Relaxed surfaces of Zn3Se4K2 (P-4m2)

Miller indices refer to the conventional cell with roughly a = 4.2 Å, c = 12.8 Å. A slab's termination, or an adsorbate's site, needn't be the most stable one. Unless it was free, the lattice is the bulk crystal's, which may come from another functional.

A (113) slab (10 K, 20 Se and 15 Zn atoms), relaxed in r2SCAN+rVV10 with the first 17 atoms held:
45
Lattice="5.9064 0 0 2.9532 15.458 0 0 0 27.8478" pbc="T T F"
Se 4.43 8.451 11.956
K 1.477 3.614 12.177
Zn 5.906 6.527 12.413
Se 7.383 14.552 12.62
Se 4.43 4.515 12.808
Zn 2.953 12.541 13.015
K 4.43 15.454 13.251
Se 7.383 10.617 13.471
Zn 2.953 8.688 13.924
Se 1.477 6.758 14.376
K 4.43 1.921 14.597
Zn 2.953 4.834 14.833
Se 4.43 12.86 15.04
Se 1.477 2.823 15.228
Zn 5.906 10.848 15.435
K 7.383 13.761 15.671
Se 4.43 8.924 15.891
K 2.498 1.486 6.998
Se 5.355 2.452 7.724
Se 7.428 13.837 8.537
Zn 5.797 0.352 8.669
K 4.348 5.371 9.226
Se 7.28 10.031 9.476
Zn 2.605 12.047 9.675
Se 1.739 0.778 10.189
Se 1.321 6.187 10.355
Zn 2.423 8.243 10.613
Zn 6.052 14.245 10.554
K 4.564 1.941 10.874
Se 4.499 12.333 11.091
Zn 5.91 10.368 11.476
Zn 5.91 7.008 16.372
Se 4.499 5.042 16.757
K 4.564 15.434 16.974
Zn 2.423 9.132 17.234
Zn 6.052 3.13 17.293
Se 7.227 11.188 17.492
Se 4.693 1.14 17.659
Zn 2.605 5.328 18.172
Se 7.28 7.344 18.371
K 4.348 12.004 18.622
Zn 2.844 1.565 19.179
Se 1.522 3.539 19.311
Se 5.355 14.923 20.124
K 5.451 0.431 20.849

A (001) slab (2 K, 4 Se and 3 Zn atoms), relaxed in r2SCAN+rVV10:
9
Lattice="4.1764 0 0 0 4.1764 0 0 0 25.8779" pbc="T T F"
K 2.088 0 7.79
Se 0 2.088 8.877
Zn 2.088 2.088 10.304
Se 2.088 0 11.618
Zn 0 0 12.939
Se 0 2.088 14.26
Zn 2.088 2.088 15.574
Se 2.088 0 17.001
K 0 2.088 18.088

A (201) slab (24 K, 48 Se and 36 Zn atoms), relaxed in r2SCAN+rVV10 with the first 40 atoms held:
108
Lattice="8.3529 0 0 0 25.6762 0 0 0 27.9225" pbc="T T F"
K 0 19.567 11.722
K 4.176 19.567 11.722
Se 2.088 7.815 11.901
Se 6.265 7.815 11.901
Zn 2.088 22.056 12.132
Zn 6.265 22.056 12.132
Se 0 23.353 12.346
Se 4.176 23.353 12.346
Zn 0 11.819 12.561
Zn 4.176 11.819 12.561
Se 2.088 13.123 12.776
Se 6.265 13.123 12.776
Zn 2.088 1.583 12.99
Zn 6.265 1.583 12.99
Se 0 2.986 13.221
Se 4.176 2.986 13.221
K 2.088 16.909 13.4
K 6.265 16.909 13.4
K 0 6.389 13.782
K 4.176 6.389 13.782
Se 2.088 20.313 13.961
Se 6.265 20.313 13.961
Zn 2.088 8.878 14.193
Zn 6.265 8.878 14.193
Se 0 10.175 14.406
Se 4.176 10.175 14.406
Zn 0 24.318 14.621
Zn 4.176 24.318 14.621
Se 2.088 25.622 14.836
Se 6.265 25.622 14.836
Zn 2.088 14.081 15.05
Zn 6.265 14.081 15.05
Se 0 15.484 15.282
Se 4.176 15.484 15.282
K 2.088 3.732 15.461
K 6.265 3.732 15.461
K 0 18.888 15.843
K 4.176 18.888 15.843
Se 2.088 7.135 16.022
Se 6.265 7.135 16.022
Se 2.088 8.714 7.754
Se 0.001 24.04 8.236
Se 4.176 24.04 8.236
Se 2.088 13.95 8.597
Se 6.265 13.978 8.573
Se 4.187 3.539 8.719
Se 8.343 3.539 8.719
K 2.088 17.563 8.822
K 6.265 17.594 8.83
Zn 2.088 22.888 8.77
Zn 6.265 22.891 8.77
K 4.276 6.939 8.862
K 8.253 6.939 8.862
Zn 6.265 2.345 9.078
Zn 2.088 2.368 9.081
Zn 4.19 12.854 9.061
Zn 8.339 12.854 9.061
Se 2.088 20.843 9.924
Se 6.265 20.846 9.925
Zn 2.088 9.285 9.985
Se 0.032 10.835 10.326
Se 4.144 10.835 10.326
Zn 0.003 24.952 10.463
Zn 4.174 24.952 10.463
Se 2.088 0.605 10.748
Se 6.265 0.595 10.753
Zn 6.265 9.889 10.827
Zn 2.088 14.8 10.91
Zn 6.265 14.809 10.903
Se 4.177 16.264 10.98
Se 8.352 16.264 10.98
K 2.088 4.548 11.214
K 6.265 4.487 11.249
Zn 6.265 21.248 16.268
Zn 2.088 21.255 16.276
Se 4.183 22.608 16.371
Se 8.346 22.608 16.371
Zn 4.218 11.061 16.745
Zn 8.311 11.061 16.745
Se 2.088 12.422 16.877
Se 6.265 12.459 16.896
Zn 2.088 0.886 17.122
Zn 6.265 0.935 17.162
Se 0.036 2.318 17.589
Se 4.141 2.318 17.589
K 2.088 16.293 17.588
K 6.265 16.293 17.585
Zn 2.088 8.826 17.765
K 0.123 5.886 18.04
K 4.054 5.886 18.04
Se 2.088 19.558 18.053
Se 6.265 19.558 18.054
Zn 4.225 24.072 18.217
Zn 8.305 24.072 18.217
Zn 6.265 8.132 18.406
Se 4.188 9.552 18.62
Se 8.342 9.552 18.62
Zn 2.088 13.627 18.995
Zn 6.265 13.653 19.026
Se 2.088 24.895 19.01
Se 6.265 25.027 19.077
Se 0.007 14.687 19.721
Se 4.17 14.687 19.721
K 6.265 3.109 19.923
Se 6.265 6.28 20.038
K 2.088 2.147 20.116
K 0 18.53 20.061
K 4.176 18.53 20.061

A (101) slab (6 K, 12 Se and 9 Zn atoms), relaxed in r2SCAN+rVV10 with the first 9 atoms held:
27
Lattice="4.1764 0 0 0 13.3379 0 0 0 26.7156" pbc="T T F"
Zn 2.088 7.564 11.746
K 2.088 2.284 12.204
Se 0 8.813 12.158
Se 2.088 5.56 13.284
Zn 2.088 12.573 13.398
Se 0 0.585 13.843
Zn 0 9.415 14.555
K 0 3.861 14.923
Se 2.088 10.67 14.969
K 2.088 3.957 7.807
Se 0 10.089 8.178
Zn 2.088 8.87 8.533
Se 0 1.864 9.235
Se 2.088 6.667 9.343
Zn 2.088 0.55 9.553
Zn 0 10.647 10.545
K 0 5.15 11.028
Se 2.088 11.992 10.951
Zn 2.088 6.137 15.844
Se 0 7.48 16.067
K 2.088 0.53 16.441
Se 2.088 4.104 17.157
Zn 0 8.856 18.03
Se 0 12.999 18.912
Zn 2.088 11.743 19.005
Se 2.088 9.366 19.149
K 0 3.075 19.17

A (100) slab (6 K, 12 Se and 9 Zn atoms), relaxed in r2SCAN+rVV10 with the first 9 atoms held:
27
Lattice="4.1764 0 0 0 12.6671 0 0 0 26.0011" pbc="T T F"
Zn 0 0 11.956
Se 2.088 1.322 11.956
K 2.088 5.159 11.956
Se 2.088 8.608 11.956
Zn 2.088 2.637 14.045
Se 0 4.059 14.045
K 0 7.508 14.045
Zn 2.088 10.03 14.045
Se 0 11.345 14.045
K 2.088 5.18 7.331
Se 2.088 1.372 7.692
Se 2.088 8.381 7.866
Zn 0 0.342 8.361
Se 0 4.068 9.7
Zn 2.088 9.877 9.669
Zn 2.088 2.659 9.77
K 0 7.374 9.885
Se 0 11.258 9.972
Zn 0 0.028 16.103
Se 2.088 1.37 16.192
K 2.088 5.177 16.207
Se 2.088 8.457 16.203
Zn 2.088 10.48 17.431
Zn 2.088 2.875 18.135
Se 0 11.395 18.248
Se 0 4.016 18.648
K 0 7.779 18.553
